Relaxed structures: amorphous Fe70P25Co5

A learned potential made each cell by melting and quenching, and DFT then relaxed it at 0 K.

A cell of the glass, with its volume free (5 Co, 70 Fe and 25 P atoms), relaxed in r2SCAN:
100
Lattice="10.5475 0 0 0 10.5475 0 0 0 10.5475" pbc="T T T"
Fe 6.451 7.311 0.006
Fe 2.552 5.82 0.127
Fe 8.137 9.537 0.176
Fe 3.777 10.149 0.157
P 1.874 3.699 0.337
Fe 8.957 6.996 0.271
Fe 1.238 0.086 0.458
Fe 0.197 2.359 0.751
Fe 1.946 8.392 0.916
P 6.001 9.543 1.01
Fe 7.878 2.03 1.112
Fe 9.302 4.3 1.264
P 9.588 0.402 1.401
Fe 2.945 1.9 1.427
Co 4.756 5.902 1.352
Fe 5.738 3.218 1.501
Fe 7.205 5.596 1.748
Fe 0.701 6.128 1.917
Fe 10.091 8.737 1.971
Fe 5.061 0.642 2.232
Fe 7.347 8.084 2.244
P 2.874 10.179 2.184
Fe 3.187 4.328 2.26
P 2.867 6.684 2.322
Fe 4.473 8.392 2.254
P 9.089 6.536 2.42
Co 7.652 10.488 2.555
Fe 0.841 0.644 2.818
Fe 0.972 3.359 2.811
P 7.675 3.669 2.857
Fe 9.298 2.034 3.111
P 5.765 6.752 3.207
P 4.418 2.618 3.292
Fe 1.837 8.518 3.462
Fe 5.645 4.552 3.62
Fe 9.656 4.709 3.63
Fe 6.594 1.876 3.76
Fe 10.149 7.448 4.134
P 8.475 9.013 4.114
Fe 4.101 9.939 4.25
Fe 1.553 6.035 4.301
Fe 2.554 2.12 4.398
Fe 7.739 6.491 4.409
Fe 3.861 7.301 4.515
Fe 3.329 4.46 4.722
Fe 6.213 8.627 4.657
P 1.966 0.014 4.768
Fe 8.324 0.55 5.086
Fe 0.184 1.685 5.05
P 0.932 3.901 5.077
Fe 10.474 9.659 5.108
Fe 7.61 3.86 5.251
P 5.867 0.475 5.403
Fe 5.066 2.869 5.568
Fe 5.552 5.86 5.627
Fe 9.658 5.659 5.786
Fe 2.451 8.724 6.1
P 0.71 7.194 6.297
Fe 3.746 0.821 6.406
P 9.194 2.449 6.386
Fe 8.713 8.143 6.404
Fe 2.976 6.332 6.541
Fe 2.379 2.897 6.7
P 7.656 5.895 6.698
Fe 4.861 9.202 6.653
Fe 1.409 0.621 6.849
Fe 7 2.037 6.818
P 4.072 4.451 6.956
Fe 7.115 9.866 7.055
Fe 0.827 4.921 7.222
Fe 9.349 0.325 7.316
Co 0.298 9.019 7.452
Fe 6.268 4.302 7.583
Fe 8.896 4.214 7.687
Fe 6.185 7.383 7.706
P 3.855 7.797 7.994
Fe 0.271 2.604 8.171
Fe 4.569 2.576 8.194
Fe 9.852 6.747 8.213
P 4.39 0.26 8.539
Fe 1.767 7.03 8.587
Co 2.489 4.26 8.702
Fe 2.472 9.537 8.716
P 0.592 0.386 8.872
P 7.356 0.779 8.873
Fe 4.583 5.772 8.885
P 8.101 8.132 8.89
Fe 7.73 5.664 9.225
Fe 2.543 1.708 9.302
Fe 6.081 9.524 9.292
Fe 6.965 2.961 9.468
Fe 9.304 0.988 9.822
P 9.186 3.256 9.755
Co 0.22 4.85 9.756
Fe 10.327 8.986 9.792
Fe 5.347 1.404 10.34
Fe 4.06 7.801 10.271
Fe 4.123 3.655 10.38
P 6.059 4.865 10.444
P 0.542 6.961 10.398

A cell of the glass, with its volume free (5 Co, 70 Fe and 25 P atoms), relaxed in r2SCAN:
100
Lattice="10.4977 0 0 0 10.4977 0 0 0 10.4977" pbc="T T T"
Fe 3.344 2.399 0.015
P 2.605 6.504 0.063
Fe 10.031 1.508 0.272
Fe 6.677 4.537 0.274
Co 2.228 8.722 0.39
Fe 0.323 5.978 0.548
P 0.264 9.906 0.522
Fe 5.695 2.258 0.557
Fe 8.431 9.574 0.664
Fe 6.045 10 0.884
Fe 4.108 4.708 0.965
Fe 1.41 3.718 1.113
Fe 8.425 7.043 1.1
Fe 1.838 0.952 1.198
P 3.992 0.438 1.492
Fe 8.999 4.512 1.514
Fe 4.287 7.419 1.537
P 6.141 6.06 1.732
Fe 7.892 2.089 1.904
Fe 0.086 8.227 1.953
Fe 2.018 6.457 2.209
P 10.169 2.661 2.403
Fe 10.058 0.343 2.53
Fe 3.89 2.598 2.452
Fe 6.244 3.834 2.639
Fe 6.618 8.221 2.573
P 7.699 10.35 2.647
Fe 5.821 1.052 2.792
P 9.807 6.284 2.82
Fe 2.088 9.471 2.757
P 2.808 4.472 2.952
Fe 4.544 9.337 3.104
Co 7.68 5.998 3.314
Fe 0.562 4.548 3.378
P 1.735 1.126 3.541
Fe 8.832 8.622 3.628
P 3.24 7.667 3.683
Fe 8.587 3.657 3.831
Fe 5.194 6.29 3.786
Fe 0.91 7.401 4.106
Fe 3.937 0.763 4.388
Fe 8.477 0.984 4.511
Fe 0.043 2.182 4.648
Fe 2.26 3.077 4.645
Fe 4.555 4.037 4.601
Fe 6.389 2.276 4.735
Fe 0.256 9.947 4.662
Fe 6.48 10.066 4.655
Fe 2.766 5.774 4.825
P 6.788 4.724 4.948
Fe 9.327 5.672 5.173
Fe 7.314 7.319 5.389
Fe 4.903 8.135 5.368
P 0.845 4.557 5.62
P 9.902 7.919 5.628
Fe 2.459 8.722 5.716
Fe 1.951 0.813 5.954
P 3.802 2.353 5.99
Co 8.557 9.547 6.135
Fe 8.534 3.043 6.211
Fe 5.178 5.785 6.413
P 9.846 0.873 6.5
Fe 1.001 6.572 6.629
P 6.442 9.291 6.736
Fe 4.783 0.418 6.768
Fe 5.677 3.287 6.882
Fe 3.089 4.374 6.929
Co 7.553 5.262 6.937
P 3.201 6.796 6.883
Fe 7.284 1.029 7.083
Fe 0.943 2.769 7.104
Fe 0.484 9.268 7.18
Fe 9.832 4.635 7.383
Fe 9.108 7.279 7.575
P 2.693 10.051 7.627
Fe 4.383 8.557 7.743
Fe 6.587 7.384 7.832
Fe 3.169 2.066 8.104
Fe 9.51 2.065 8.44
Fe 7.317 3.305 8.524
Fe 2.009 7.851 8.577
Fe 9.095 10.131 8.57
P 5.523 1.609 8.735
P 6.234 5.369 8.693
P 0.301 6.19 8.719
Fe 4.194 6.308 8.903
Co 6.335 9.678 8.954
Fe 4.696 3.832 9.132
Fe 1.231 0.178 9.17
Fe 2.25 4.579 9.244
Fe 8.47 5.782 9.411
P 8.047 8.194 9.399
P 1.275 2.425 9.485
Fe 3.843 0.131 9.62
Fe 10.274 4.061 9.642
Fe 10.267 8.144 9.732
Fe 7.564 1.054 9.832
P 4.449 8.555 10.01
P 8.418 3.1 10.386
Fe 6.289 7.428 10.463

A cell of the glass, with its volume free (5 Co, 70 Fe and 25 P atoms), relaxed in r2SCAN:
100
Lattice="10.5222 0 0 0 10.5222 0 0 0 10.5222" pbc="T T T"
Fe 7.087 6.65 0.043
Fe 10.093 0.167 0.118
Fe 9.026 2.81 0.11
Fe 5.533 4.613 0.157
Co 3.678 2.69 0.287
Fe 3.878 9.648 0.322
P 6.142 8.727 0.48
P 0.729 4.405 0.583
Fe 7.72 0.531 0.781
Fe 3.046 5.003 0.787
Fe 4.673 6.953 0.846
Fe 1.011 2.203 0.873
P 7.817 4.615 0.903
Fe 2.348 7.666 0.919
P 0.169 8.299 0.972
Fe 8.425 8.612 1.063
Co 1.625 10.02 1.427
Fe 5.293 1.035 1.556
P 2.897 1.175 1.656
P 9.585 1.467 1.961
Fe 7.438 2.668 2.035
P 4.861 3.367 1.97
Fe 0.676 6.174 2.053
Fe 9.813 3.751 2.335
Fe 8.602 6.316 2.293
Fe 6.261 5.156 2.498
Fe 6.375 7.67 2.465
P 2.962 6.383 2.728
Co 3.978 8.609 2.706
Fe 9.986 9.877 2.765
Fe 1.699 4.035 2.888
Fe 1.441 8.22 3.147
Fe 7.255 0.282 3.16
Fe 1.094 1.591 3.264
P 8.222 8.521 3.296
P 4.945 10.458 3.525
Co 3.946 4.491 3.637
Fe 3.578 1.954 3.717
Fe 5.987 2.522 3.873
P 9.993 5.442 3.927
Fe 4.838 6.788 4.077
Fe 2.594 10.028 4.13
Fe 8.994 1.727 4.155
Fe 8.048 4.032 4.326
Fe 9.921 7.624 4.432
Fe 7.466 6.44 4.467
P 5.826 4.834 4.834
Fe 1.772 5.98 4.784
Fe 6.252 8.982 4.797
Fe 0.123 3.511 4.909
Fe 8.577 9.775 5.112
Fe 0.334 10.331 5.093
Fe 2.458 3.503 5.316
P 2.06 1.338 5.424
P 1.465 8.28 5.404
Fe 4.31 0.415 5.668
Fe 7.049 1.276 5.7
Fe 3.79 8.325 5.723
Fe 4.904 3.043 5.996
Fe 3.924 5.698 6.141
P 8.214 7.732 6.12
Fe 9.434 5.628 6.177
P 9.287 0.98 6.378
Fe 5.979 7.155 6.521
Fe 8.956 3.266 6.622
Co 6.945 4.928 6.687
Fe 10.269 8.325 6.903
Fe 1.922 10.029 6.941
Fe 1.164 4.88 6.968
P 5.501 9.38 7.022
Fe 0.696 2.131 7.132
P 6.828 2.918 7.438
P 3.151 3.953 7.382
Fe 2.187 7.297 7.376
Fe 7.698 9.596 7.391
Fe 3.165 1.685 7.484
Fe 5.638 1.066 7.609
P 10.436 6.434 8.146
Fe 8.12 6.657 8.137
Fe 10.298 10.38 8.115
Fe 3.752 9.773 8.339
P 5.951 5.738 8.546
Fe 8.341 1.486 8.557
Fe 4.921 3.478 8.583
Fe 10.118 4.151 8.711
Fe 3.699 5.665 8.843
Fe 5.529 7.911 8.889
Fe 7.64 4.277 9.134
P 0.124 1.953 9.28
Fe 1.991 3.511 9.278
P 3.322 7.755 9.435
Fe 9.604 8.119 9.426
Fe 1.387 8.961 9.406
P 4.346 1.218 9.458
P 8.319 9.855 9.487
Fe 6.109 10.345 9.544
Fe 2.054 0.78 9.557
Fe 1.44 6.092 9.712
Fe 6.399 2.286 10.065
Fe 9.49 5.871 10.47

A cell of the glass, with its volume free (5 Co, 70 Fe and 25 P atoms), relaxed in r2SCAN:
100
Lattice="10.5399 0 0 0 10.5399 0 0 0 10.5399" pbc="T T T"
Fe 3.998 4.158 0.094
Fe 7.571 0.359 0.228
P 7.815 8.248 0.188
Fe 5.7 8.962 0.298
Fe 1.327 3.438 0.448
Fe 9.279 4.366 0.75
Fe 9.744 9.535 0.655
Fe 3.369 1.838 0.769
Fe 6.391 4.591 0.859
Fe 1.043 0.704 1.04
P 4.05 7.634 1.002
Fe 9.462 7.077 1.296
Fe 3.469 9.848 1.333
Fe 5.495 0.659 1.395
Fe 1.255 5.656 1.441
Co 6.581 6.947 1.576
Fe 1.307 8.649 1.584
Fe 7.762 2.565 1.769
P 10.2 2.696 1.901
Fe 4.372 5.673 2.112
P 8.065 5.475 2.231
Fe 5.231 3.025 2.331
Fe 2.787 3.655 2.323
Fe 7.45 9.265 2.267
Fe 9.186 0.631 2.433
P 0.436 7.079 3.065
Fe 3.016 7.55 3.057
Co 9.693 8.996 3.057
P 5.212 9.773 3.091
P 1.928 10.283 3.074
Fe 10.141 5.002 3.239
Fe 1.226 1.912 3.295
Fe 6.774 1.003 3.351
Fe 3.855 1.167 3.402
Fe 6.367 5.12 3.694
P 7.354 3.159 3.922
Fe 2.054 5.41 3.896
Fe 8.364 7.039 3.896
Fe 6.004 7.86 3.853
Co 9.488 2.669 4.011
P 4.202 4.413 4.106
Fe 1.211 8.638 4.351
Fe 7.802 9.669 4.695
Fe 10.243 0.42 4.794
Fe 2.745 2.975 4.802
Fe 5.384 2.705 4.94
Fe 4.351 6.491 4.886
P 0.621 3.729 5.014
Fe 3.685 8.948 5.007
Fe 5.323 0.156 5.292
Fe 2.236 0.383 5.301
P 9.832 8.739 5.342
Fe 8.619 4.618 5.465
Fe 0.078 6.387 5.488
P 6.694 6.42 5.509
Fe 7.722 1.54 5.573
P 2.296 7.173 5.621
P 3.736 1.722 6.295
Fe 5.85 8.42 6.348
Fe 5.38 4.725 6.39
Fe 2.728 4.957 6.385
Fe 8.332 7.708 6.479
Fe 9.648 2.435 6.651
Fe 1.46 8.994 6.816
P 6.93 10.389 6.848
Fe 1.697 2.65 6.933
P 7.198 3.366 6.921
Fe 9.222 10.247 6.996
Fe 0.253 4.662 7.093
P 0.773 0.609 7.157
Fe 3.896 9.958 7.263
Fe 5.647 1.743 7.362
Fe 3.772 7.238 7.395
P 9.279 6.162 7.722
Fe 6.673 6.459 7.881
Fe 1.392 6.764 7.928
Fe 7.719 1.518 8.444
Fe 8.703 4.113 8.4
P 4.139 5.079 8.35
P 5.312 8.409 8.605
Fe 3.717 2.411 8.67
Fe 7.385 9.254 8.693
Fe 6.114 4.136 8.802
Co 2.145 4.306 8.775
P 0.147 3.391 8.97
Fe 9.447 8.049 8.981
Fe 0.871 9.722 9.148
Co 1.433 1.68 9.17
P 9.294 10.533 9.169
Fe 5.178 0.214 9.323
Fe 3.103 8.557 9.424
Fe 0.048 5.615 9.669
P 2.89 0.235 9.759
Fe 7.896 5.963 9.902
Fe 5.231 6.449 9.924
P 7.754 3.141 10.108
Fe 2.749 6.207 10.155
P 0.848 7.652 10.171
Fe 9.613 1.828 10.409
Fe 5.699 2.331 10.365
